Relaxed structures from a DFT study of atomic Cl adsorbed on θ-TaN(0001), with a full layer of NH in the places of the next N

They can include metastable forms and reference structures, such as a clean host or a free molecule. Learned potentials proposed many of the starting structures, and made any amorphous part.

A slab (ClH12N48Ta48, net moment 0.3 μB), relaxed in r2SCAN+rVV10 with the first 36 atoms held:
109
Lattice="10.1499 0 0 -5.0749 8.79 0 0 0 28" pbc="T T F"
Ta 0 0 5
Ta 5.075 0 5
Ta 2.537 1.465 5
Ta 7.612 1.465 5
Ta 0 2.93 5
Ta 5.075 2.93 5
Ta -2.537 4.395 5
Ta 2.537 4.395 5
Ta 0 5.86 5
Ta 5.075 5.86 5
Ta -2.537 7.325 5
Ta 2.537 7.325 5
N 3.383 0 6.44
N 8.458 0 6.44
N 0.846 1.465 6.44
N 5.921 1.465 6.44
N -1.692 2.93 6.44
N 3.383 2.93 6.44
N 0.846 4.395 6.44
N 5.921 4.395 6.44
N -1.692 5.86 6.44
N 3.383 5.86 6.44
N -4.229 7.325 6.44
N 0.846 7.325 6.44
Ta 0 0 7.88
Ta 5.075 0 7.88
Ta 2.537 1.465 7.88
Ta 7.612 1.465 7.88
Ta 0 2.93 7.88
Ta 5.075 2.93 7.88
Ta -2.537 4.395 7.88
Ta 2.537 4.395 7.88
Ta 0 5.86 7.88
Ta 5.075 5.86 7.88
Ta -2.537 7.325 7.88
Ta 2.537 7.325 7.88
N 3.384 0 9.313
N 0.846 1.464 9.313
N 5.921 1.466 9.315
N -1.692 2.929 9.315
N 3.384 2.931 9.316
N 0.846 4.394 9.315
N 5.921 4.395 9.315
N -1.691 5.858 9.315
N 3.381 5.86 9.315
N 0.845 7.324 9.315
N 5.919 7.324 9.313
N 3.382 8.789 9.316
Ta 5.077 0.003 10.769
Ta 10.148 -0.001 10.768
Ta 2.537 1.466 10.768
Ta 7.613 1.464 10.771
Ta 0.001 2.927 10.772
Ta 5.075 2.931 10.772
Ta 2.537 4.394 10.771
Ta 7.613 4.391 10.768
Ta 0.002 5.857 10.768
Ta 5.071 5.859 10.769
Ta -2.538 7.325 10.759
Ta 2.535 7.325 10.772
N 3.387 0.003 12.161
N 0.847 1.462 12.175
N 5.917 1.462 12.174
N -1.687 2.932 12.176
N 3.385 2.928 12.174
N 0.839 4.39 12.176
N 5.92 4.401 12.178
N -1.688 5.852 12.156
N 3.387 5.862 12.174
N 0.839 7.328 12.178
N 5.915 7.321 12.162
N 3.382 8.787 12.174
Ta 5.085 0.028 13.645
Ta 7.625 1.448 13.641
Ta 2.552 1.478 13.641
Ta 0.007 2.914 13.645
Ta 5.062 2.942 13.645
Ta -2.513 4.392 13.645
Ta 2.543 4.375 13.641
Ta -0.011 5.837 13.644
Ta 5.044 5.864 13.646
Ta -2.539 7.328 13.608
Ta 2.531 7.341 13.646
Ta 5.055 8.782 13.641
N -1.71 5.886 14.826
N -4.201 7.318 14.835
N -1.702 8.762 14.835
N 0.863 1.434 14.867
N 5.935 1.491 14.866
N 3.388 2.932 14.868
N 8.45 2.928 14.866
N 0.85 4.4 14.865
N 5.946 4.413 14.864
N 3.353 5.86 14.867
N 0.815 7.312 14.864
N 3.379 8.786 14.868
H -1.828 6.098 15.843
H -3.956 7.302 15.84
H -1.808 8.543 15.84
H 0.904 1.368 15.878
H 5.916 1.471 15.878
H 3.379 2.901 15.879
H 8.41 2.985 15.877
H 0.822 4.467 15.875
H 6.003 4.479 15.876
H 3.383 5.865 15.879
H 0.725 7.295 15.874
H 3.414 8.784 15.879
Cl -2.448 7.196 17.512

A slab (ClH12N48Ta48, net moment 0.4 μB), relaxed in r2SCAN+rVV10 with the first 36 atoms held:
109
Lattice="10.1499 0 0 -5.0749 8.79 0 0 0 28" pbc="T T F"
Ta 0 0 5
Ta 5.075 0 5
Ta 2.537 1.465 5
Ta 7.612 1.465 5
Ta 0 2.93 5
Ta 5.075 2.93 5
Ta -2.537 4.395 5
Ta 2.537 4.395 5
Ta 0 5.86 5
Ta 5.075 5.86 5
Ta -2.537 7.325 5
Ta 2.537 7.325 5
N 3.383 0 6.44
N 8.458 0 6.44
N 0.846 1.465 6.44
N 5.921 1.465 6.44
N -1.692 2.93 6.44
N 3.383 2.93 6.44
N 0.846 4.395 6.44
N 5.921 4.395 6.44
N -1.692 5.86 6.44
N 3.383 5.86 6.44
N -4.229 7.325 6.44
N 0.846 7.325 6.44
Ta 0 0 7.88
Ta 5.075 0 7.88
Ta 2.537 1.465 7.88
Ta 7.612 1.465 7.88
Ta 0 2.93 7.88
Ta 5.075 2.93 7.88
Ta -2.537 4.395 7.88
Ta 2.537 4.395 7.88
Ta 0 5.86 7.88
Ta 5.075 5.86 7.88
Ta -2.537 7.325 7.88
Ta 2.537 7.325 7.88
N 3.383 0 9.316
N 0.846 1.463 9.315
N 5.921 1.465 9.315
N -1.691 2.928 9.314
N 3.382 2.929 9.315
N 0.845 4.395 9.314
N 5.92 4.395 9.312
N -1.691 5.861 9.314
N 3.382 5.86 9.315
N -4.229 7.325 9.315
N 0.846 7.326 9.315
N 3.383 8.789 9.316
Ta 5.074 0.002 10.772
Ta 2.537 1.466 10.771
Ta 7.613 1.463 10.769
Ta 0.003 2.927 10.768
Ta 5.072 2.929 10.768
Ta -2.538 4.394 10.759
Ta 2.534 4.394 10.771
Ta 0.003 5.862 10.768
Ta 5.072 5.86 10.768
Ta -2.537 7.326 10.769
Ta 2.538 7.323 10.771
Ta 5.074 8.787 10.772
N 8.464 0.001 12.176
N 0.841 1.465 12.174
N 5.92 1.47 12.178
N 3.383 2.93 12.174
N 8.46 2.922 12.16
N 0.84 4.395 12.175
N 5.917 4.394 12.161
N -1.69 5.866 12.159
N 3.383 5.858 12.174
N 0.84 7.324 12.174
N 5.921 7.318 12.179
N -1.686 8.787 12.175
Ta 5.058 0.015 13.647
Ta 2.544 1.482 13.642
Ta 7.636 1.467 13.645
Ta 0.012 2.903 13.643
Ta 5.052 2.937 13.641
Ta -2.536 4.395 13.607
Ta 2.524 4.393 13.644
Ta 0.012 5.886 13.644
Ta 5.052 5.851 13.641
Ta -2.514 7.322 13.645
Ta 2.545 7.305 13.642
Ta 5.057 8.774 13.647
N -1.7 2.956 14.832
N 5.955 4.394 14.832
N -1.699 5.833 14.832
N 3.367 0.003 14.866
N 0.851 1.436 14.866
N 5.944 1.482 14.865
N 3.376 2.933 14.869
N 0.81 4.394 14.867
N 3.376 5.855 14.869
N -4.206 7.306 14.864
N 0.852 7.353 14.866
N 3.367 8.785 14.866
H 8.323 3.162 15.842
H 6.2 4.394 15.838
H -1.827 5.627 15.842
H 8.423 0.046 15.877
H 0.832 1.462 15.878
H 5.996 1.538 15.876
H 3.42 2.92 15.88
H 0.708 4.397 15.876
H 3.419 5.871 15.88
H -4.154 7.25 15.875
H 0.831 7.332 15.879
H -1.725 8.745 15.877
Cl -2.49 4.392 17.511

A slab (ClH12N48Ta48, net moment 0.2 μB), relaxed in r2SCAN+rVV10 with the first 36 atoms held:
109
Lattice="10.1499 0 0 -5.0749 8.79 0 0 0 28" pbc="T T F"
Ta 0 0 5
Ta 5.075 0 5
Ta 2.537 1.465 5
Ta 7.612 1.465 5
Ta 0 2.93 5
Ta 5.075 2.93 5
Ta -2.537 4.395 5
Ta 2.537 4.395 5
Ta 0 5.86 5
Ta 5.075 5.86 5
Ta -2.537 7.325 5
Ta 2.537 7.325 5
N 3.383 0 6.44
N 8.458 0 6.44
N 0.846 1.465 6.44
N 5.921 1.465 6.44
N -1.692 2.93 6.44
N 3.383 2.93 6.44
N 0.846 4.395 6.44
N 5.921 4.395 6.44
N -1.692 5.86 6.44
N 3.383 5.86 6.44
N -4.229 7.325 6.44
N 0.846 7.325 6.44
Ta 0 0 7.88
Ta 5.075 0 7.88
Ta 2.537 1.465 7.88
Ta 7.612 1.465 7.88
Ta 0 2.93 7.88
Ta 5.075 2.93 7.88
Ta -2.537 4.395 7.88
Ta 2.537 4.395 7.88
Ta 0 5.86 7.88
Ta 5.075 5.86 7.88
Ta -2.537 7.325 7.88
Ta 2.537 7.325 7.88
N 3.383 -0.001 9.316
N 8.459 0 9.315
N 0.846 1.463 9.314
N 5.92 1.465 9.315
N 3.382 2.929 9.314
N 8.458 2.929 9.315
N 0.846 4.395 9.313
N 5.919 4.394 9.314
N -1.692 5.86 9.313
N 3.383 5.86 9.315
N -4.229 7.324 9.315
N 0.847 7.327 9.314
Ta 5.074 0.001 10.771
Ta 2.538 1.463 10.771
Ta 7.61 1.463 10.769
Ta 0.001 2.928 10.763
Ta 5.071 2.929 10.771
Ta 2.538 4.395 10.769
Ta 7.609 4.395 10.764
Ta 0.002 5.863 10.765
Ta 5.073 5.859 10.771
Ta -2.537 7.324 10.77
Ta 2.539 7.326 10.771
Ta 5.076 8.786 10.772
N 8.464 0.004 12.18
N 0.844 1.458 12.172
N 5.922 1.472 12.177
N 3.381 2.931 12.177
N 8.452 2.927 12.157
N 0.845 4.399 12.164
N 5.918 4.388 12.171
N -1.686 5.859 12.166
N 3.379 5.859 12.174
N -4.229 7.326 12.176
N 0.845 7.322 12.169
N -1.692 8.785 12.175
Ta 5.059 0.007 13.641
Ta 2.546 1.442 13.643
Ta 7.609 1.487 13.649
Ta 0.002 2.923 13.623
Ta 5.059 2.93 13.645
Ta 2.536 4.41 13.645
Ta 7.597 4.38 13.627
Ta 0.016 5.884 13.633
Ta 5.051 5.855 13.643
Ta -2.521 7.326 13.646
Ta 2.553 7.319 13.643
Ta -5.06 8.766 13.648
N -1.663 2.948 14.828
N 0.816 4.381 14.838
N -1.685 5.824 14.843
N 8.457 0.02 14.866
N 0.837 1.479 14.855
N 5.929 1.462 14.867
N 3.355 2.928 14.868
N 5.929 4.403 14.859
N 3.377 5.863 14.868
N 0.859 7.346 14.86
N 5.935 7.297 14.869
N -1.689 8.783 14.868
H -1.537 3.139 15.85
H 0.6 4.34 15.849
H 8.446 0.071 15.878
H 5.987 1.459 15.878
H 0.77 1.6 15.861
H 3.31 2.943 15.88
H 6.057 4.417 15.866
H -1.603 5.633 15.852
H 3.358 5.848 15.88
H -4.192 7.284 15.882
H 0.823 7.285 15.871
H -1.69 8.763 15.88
Cl -0.877 4.196 17.506

A slab (ClH12N48Ta48, net moment 0.3 μB), relaxed in r2SCAN+rVV10 with the first 36 atoms held:
109
Lattice="10.1499 0 0 -5.0749 8.79 0 0 0 28" pbc="T T F"
Ta 0 0 5
Ta 5.075 0 5
Ta 2.537 1.465 5
Ta 7.612 1.465 5
Ta 0 2.93 5
Ta 5.075 2.93 5
Ta -2.537 4.395 5
Ta 2.537 4.395 5
Ta 0 5.86 5
Ta 5.075 5.86 5
Ta -2.537 7.325 5
Ta 2.537 7.325 5
N 3.383 0 6.44
N 8.458 0 6.44
N 0.846 1.465 6.44
N 5.921 1.465 6.44
N -1.692 2.93 6.44
N 3.383 2.93 6.44
N 0.846 4.395 6.44
N 5.921 4.395 6.44
N -1.692 5.86 6.44
N 3.383 5.86 6.44
N -4.229 7.325 6.44
N 0.846 7.325 6.44
Ta 0 0 7.88
Ta 5.075 0 7.88
Ta 2.537 1.465 7.88
Ta 7.612 1.465 7.88
Ta 0 2.93 7.88
Ta 5.075 2.93 7.88
Ta -2.537 4.395 7.88
Ta 2.537 4.395 7.88
Ta 0 5.86 7.88
Ta 5.075 5.86 7.88
Ta -2.537 7.325 7.88
Ta 2.537 7.325 7.88
N 3.384 0.002 9.315
N 0.847 1.464 9.314
N 5.921 1.466 9.316
N -1.692 2.928 9.314
N 3.384 2.93 9.316
N 0.845 4.394 9.315
N 5.92 4.395 9.314
N -1.692 5.86 9.314
N 3.382 5.86 9.314
N -4.229 7.325 9.314
N 0.844 7.325 9.314
N 3.382 8.789 9.315
Ta 5.077 0.002 10.771
Ta 10.148 0 10.769
Ta 2.538 1.467 10.771
Ta 7.614 1.462 10.771
Ta 0.001 2.926 10.771
Ta 5.075 2.93 10.771
Ta -2.536 4.392 10.764
Ta 2.534 4.395 10.771
Ta 0.001 5.858 10.769
Ta 5.072 5.86 10.764
Ta -2.537 7.327 10.763
Ta 2.534 7.323 10.771
N 3.386 0.006 12.172
N 0.848 1.46 12.177
N 5.917 1.466 12.176
N -1.689 2.929 12.171
N 3.386 2.927 12.176
N 0.84 4.394 12.175
N 5.923 4.399 12.168
N -1.693 5.856 12.161
N 3.381 5.862 12.171
N 0.841 7.325 12.177
N 5.917 7.321 12.16
N 3.386 8.785 12.175
Ta 5.088 0.025 13.647
Ta 7.629 1.439 13.642
Ta 2.552 1.489 13.647
Ta 0.001 2.912 13.643
Ta 5.075 2.93 13.648
Ta -2.514 4.391 13.63
Ta 2.507 4.396 13.642
Ta 0.002 5.84 13.644
Ta 5.059 5.879 13.63
Ta -2.532 7.333 13.624
Ta 2.522 7.316 13.643
Ta 5.057 8.781 13.644
N 5.936 4.421 14.84
N -1.719 5.88 14.832
N -4.197 7.31 14.832
N 0.861 1.44 14.868
N 5.935 1.49 14.866
N 8.441 2.928 14.861
N 3.399 2.955 14.866
N 0.833 4.385 14.869
N 3.389 5.844 14.861
N 0.817 7.325 14.868
N -1.698 8.78 14.858
N 3.38 8.773 14.869
H -1.954 5.902 15.846
H -4.061 7.119 15.846
H 0.874 1.383 15.88
H 5.923 1.531 15.878
H 3.439 2.965 15.878
H 8.368 3.022 15.868
H 0.819 4.426 15.88
H 6.033 4.589 15.852
H 3.507 5.828 15.868
H 0.762 7.309 15.88
H -1.766 8.662 15.864
H 3.422 8.782 15.88
Cl -3.314 5.98 17.504

A slab (H12N48Ta48, net moment 1.7 μB), relaxed in r2SCAN+rVV10 with the first 36 atoms held:
108
Lattice="10.1499 0 0 -5.0749 8.79 0 0 0 28" pbc="T T F"
Ta 0 0 5
Ta 5.075 0 5
Ta 2.537 1.465 5
Ta 7.612 1.465 5
Ta 0 2.93 5
Ta 5.075 2.93 5
Ta -2.537 4.395 5
Ta 2.537 4.395 5
Ta 0 5.86 5
Ta 5.075 5.86 5
Ta -2.537 7.325 5
Ta 2.537 7.325 5
N 3.383 0 6.44
N 8.458 0 6.44
N 0.846 1.465 6.44
N 5.921 1.465 6.44
N -1.692 2.93 6.44
N 3.383 2.93 6.44
N 0.846 4.395 6.44
N 5.921 4.395 6.44
N -1.692 5.86 6.44
N 3.383 5.86 6.44
N -4.229 7.325 6.44
N 0.846 7.325 6.44
Ta 0 0 7.88
Ta 5.075 0 7.88
Ta 2.537 1.465 7.88
Ta 7.612 1.465 7.88
Ta 0 2.93 7.88
Ta 5.075 2.93 7.88
Ta -2.537 4.395 7.88
Ta 2.537 4.395 7.88
Ta 0 5.86 7.88
Ta 5.075 5.86 7.88
Ta -2.537 7.325 7.88
Ta 2.537 7.325 7.88
N 3.383 0 9.313
N 8.458 0 9.315
N 0.845 1.465 9.313
N 5.92 1.465 9.313
N -1.692 2.93 9.313
N 3.383 2.93 9.315
N 0.846 4.395 9.313
N 5.92 4.395 9.313
N -1.692 5.86 9.315
N 3.383 5.86 9.313
N -4.229 7.325 9.313
N 0.845 7.325 9.313
Ta 5.074 -0.001 10.77
Ta 2.537 1.464 10.77
Ta 7.612 1.464 10.77
Ta -0.001 2.929 10.77
Ta 5.074 2.929 10.77
Ta 2.537 4.394 10.77
Ta 7.612 4.394 10.77
Ta -0.001 5.859 10.769
Ta 5.074 5.859 10.77
Ta -2.538 7.324 10.77
Ta 2.537 7.324 10.769
Ta 5.074 8.789 10.769
N 8.458 -0.001 12.173
N 0.843 1.468 12.175
N 5.918 1.46 12.175
N -1.688 2.929 12.175
N 3.383 2.929 12.173
N 0.843 4.39 12.174
N 5.918 4.398 12.175
N -1.693 5.859 12.173
N 3.387 5.859 12.175
N 0.843 7.328 12.175
N 5.918 7.321 12.175
N -1.688 8.789 12.175
Ta 2.543 1.475 13.637
Ta 7.619 1.452 13.637
Ta -0.001 2.928 13.64
Ta 5.061 2.929 13.637
Ta -2.532 4.404 13.637
Ta 2.543 4.383 13.636
Ta -0.014 5.859 13.636
Ta 5.074 5.858 13.64
Ta -2.532 7.312 13.637
Ta 2.542 7.334 13.637
Ta -0.001 8.788 13.64
Ta 5.061 8.789 13.637
N 3.372 0 14.869
N 0.852 1.455 14.869
N 5.927 1.476 14.869
N 3.383 2.929 14.87
N 8.447 2.93 14.869
N 0.852 4.405 14.868
N 5.927 4.385 14.869
N -1.692 5.859 14.87
N 3.372 5.86 14.869
N -4.223 7.335 14.868
N 0.851 7.315 14.869
N 3.383 8.789 14.87
H 3.356 0.004 15.881
H 8.461 0.003 15.881
H 0.863 1.444 15.881
H 5.938 1.495 15.88
H 3.386 2.934 15.881
H 8.431 2.935 15.881
H 0.864 4.427 15.88
H 5.937 4.374 15.881
H -1.688 5.862 15.881
H 3.357 5.864 15.881
H 0.863 7.303 15.881
H -4.212 7.356 15.88

A slab (ClH12N48Ta48), relaxed in rev-vdW-DF2 with the first 36 atoms held:
109
Lattice="10.1844 0 0 -5.0922 8.8199 0 0 0 28.0952" pbc="T T F"
Ta 0 0 5.017
Ta 5.092 0 5.017
Ta 2.546 1.47 5.017
Ta 7.638 1.47 5.017
Ta 0 2.94 5.017
Ta 5.092 2.94 5.017
Ta -2.546 4.41 5.017
Ta 2.546 4.41 5.017
Ta 0 5.88 5.017
Ta 5.092 5.88 5.017
Ta -2.546 7.35 5.017
Ta 2.546 7.35 5.017
N 3.394 0 6.462
N 8.487 0 6.462
N 0.849 1.47 6.462
N 5.941 1.47 6.462
N -1.698 2.94 6.462
N 3.395 2.94 6.462
N 0.849 4.41 6.462
N 5.941 4.41 6.462
N -1.698 5.88 6.462
N 3.394 5.88 6.462
N -4.243 7.35 6.462
N 0.849 7.35 6.462
Ta 0 0 7.907
Ta 5.092 0 7.907
Ta 2.546 1.47 7.907
Ta 7.638 1.47 7.907
Ta 0 2.94 7.907
Ta 5.092 2.94 7.907
Ta -2.546 4.41 7.907
Ta 2.546 4.41 7.907
Ta 0 5.88 7.907
Ta 5.092 5.88 7.907
Ta -2.546 7.35 7.907
Ta 2.546 7.35 7.907
N 3.396 0.002 9.343
N 8.485 0 9.346
N 0.848 1.47 9.345
N 5.942 1.471 9.346
N -1.697 2.938 9.346
N 3.395 2.941 9.346
N 0.849 4.408 9.346
N 5.941 4.409 9.345
N -1.696 5.878 9.343
N 3.393 5.88 9.346
N 0.849 7.35 9.345
N 5.938 7.35 9.343
Ta 5.093 0 10.805
Ta 10.182 0 10.805
Ta 2.546 1.471 10.805
Ta 7.638 1.469 10.809
Ta 0 2.939 10.809
Ta 5.092 2.94 10.809
Ta 2.546 4.409 10.809
Ta 7.638 4.407 10.805
Ta 0.001 5.878 10.805
Ta 5.09 5.878 10.805
Ta -2.546 7.349 10.795
Ta 2.545 7.349 10.809
N 3.395 0 12.202
N 0.851 1.466 12.217
N 5.94 1.47 12.217
N -1.696 2.941 12.217
N 3.396 2.939 12.217
N 0.848 4.41 12.217
N 5.944 4.413 12.217
N -1.697 5.879 12.202
N 3.395 5.881 12.217
N -4.244 7.349 12.201
N 0.844 7.349 12.217
N 3.395 8.818 12.217
Ta -2.546 7.349 13.648
Ta 5.089 0.004 13.686
Ta 2.552 1.469 13.686
Ta 7.638 1.469 13.689
Ta 0.002 2.935 13.69
Ta 5.094 2.943 13.69
Ta -2.541 4.409 13.686
Ta 2.546 4.409 13.689
Ta -0.003 5.875 13.686
Ta 5.09 5.884 13.685
Ta 2.541 7.349 13.69
Ta 5.089 8.814 13.686
N 8.484 0 14.922
N 0.854 1.462 14.919
N 5.944 1.474 14.921
N -1.695 2.937 14.921
N 3.398 2.945 14.922
N 0.851 4.407 14.921
N 5.947 4.42 14.92
N -1.702 5.89 14.889
N 3.392 5.881 14.922
N -4.232 7.351 14.889
N 0.84 7.351 14.92
N -1.702 8.811 14.889
H 0.887 1.412 15.941
H 5.919 1.451 15.943
H 3.391 2.913 15.943
H -1.702 2.974 15.942
H 0.828 4.435 15.942
H 5.979 4.476 15.941
H 3.431 5.893 15.943
H -1.818 6.092 15.909
H -3.999 7.35 15.909
H 0.778 7.355 15.941
H -1.817 8.611 15.91
H 3.428 8.814 15.943
Cl -2.536 7.342 17.576

A slab (ClH12N48Ta48), relaxed in vdW-DF2 with the first 36 atoms held:
109
Lattice="10.427 0 0 -5.2135 9.03 0 0 0 28.7644" pbc="T T F"
Ta 0 0 5.137
Ta 5.214 0 5.137
Ta 2.606 1.505 5.137
Ta 7.82 1.505 5.137
Ta 0 3.01 5.137
Ta 5.214 3.01 5.137
Ta -2.606 4.515 5.137
Ta 2.606 4.515 5.137
Ta 0 6.02 5.137
Ta 5.213 6.02 5.137
Ta -2.606 7.525 5.137
Ta 2.606 7.525 5.137
N 3.475 0 6.616
N 8.689 0 6.616
N 0.869 1.505 6.616
N 6.083 1.505 6.616
N -1.738 3.01 6.616
N 3.475 3.01 6.616
N 0.869 4.515 6.616
N 6.083 4.515 6.616
N -1.738 6.02 6.616
N 3.475 6.02 6.616
N -4.345 7.525 6.616
N 0.869 7.525 6.616
Ta 0 0 8.095
Ta 5.214 0 8.095
Ta 2.606 1.505 8.095
Ta 7.82 1.505 8.095
Ta 0 3.01 8.095
Ta 5.214 3.01 8.095
Ta -2.606 4.515 8.095
Ta 2.606 4.515 8.095
Ta 0 6.02 8.095
Ta 5.213 6.02 8.095
Ta -2.606 7.525 8.095
Ta 2.606 7.525 8.095
N 3.476 0.001 9.564
N 8.688 -0.001 9.567
N 0.868 1.505 9.567
N 6.083 1.506 9.567
N -1.738 3.008 9.567
N 3.476 3.01 9.567
N 0.869 4.513 9.567
N 6.082 4.514 9.567
N -1.737 6.018 9.564
N 3.474 6.019 9.567
N 0.869 7.525 9.567
N 6.08 7.525 9.564
Ta 5.214 0 11.064
Ta 10.425 0 11.064
Ta 2.606 1.506 11.064
Ta 7.82 1.504 11.068
Ta 0 3.009 11.067
Ta 5.213 3.01 11.067
Ta 2.606 4.514 11.068
Ta 7.82 4.513 11.064
Ta 0.001 6.018 11.064
Ta 5.211 6.019 11.064
Ta -2.607 7.524 11.053
Ta 2.606 7.524 11.068
N 3.475 -0.001 12.492
N 0.87 1.501 12.508
N 6.081 1.505 12.508
N -1.737 3.01 12.508
N 3.476 3.009 12.508
N 0.868 4.514 12.508
N 6.084 4.517 12.508
N -1.738 6.019 12.492
N 3.475 6.021 12.508
N 0.865 7.524 12.508
N 6.081 7.524 12.492
N 3.475 9.028 12.508
Ta 5.211 0.004 14.014
Ta 2.611 1.505 14.014
Ta 7.82 1.503 14.017
Ta 0.001 3.006 14.018
Ta 5.214 3.011 14.018
Ta -2.603 4.513 14.014
Ta 2.606 4.514 14.017
Ta -0.002 6.014 14.014
Ta 5.209 6.022 14.014
Ta -2.607 7.524 13.977
Ta 2.603 7.524 14.018
Ta 5.209 9.025 14.014
N -1.742 6.028 15.223
N -4.335 7.526 15.223
N -1.743 9.023 15.223
N 8.687 0 15.259
N 0.874 1.497 15.256
N 6.084 1.508 15.259
N -1.736 3.008 15.258
N 3.477 3.013 15.259
N 0.87 4.513 15.258
N 6.088 4.525 15.256
N 3.473 6.02 15.259
N 0.858 7.525 15.256
H -1.835 6.189 16.24
H -4.15 7.525 16.24
H -1.834 8.862 16.24
H 0.901 1.453 16.273
H 6.066 1.49 16.276
H -1.743 3.036 16.275
H 3.471 2.989 16.276
H 0.852 4.535 16.275
H 6.116 4.572 16.273
H 3.5 6.028 16.276
H 0.805 7.527 16.273
H 3.501 9.026 16.276
Cl -2.595 7.515 17.995
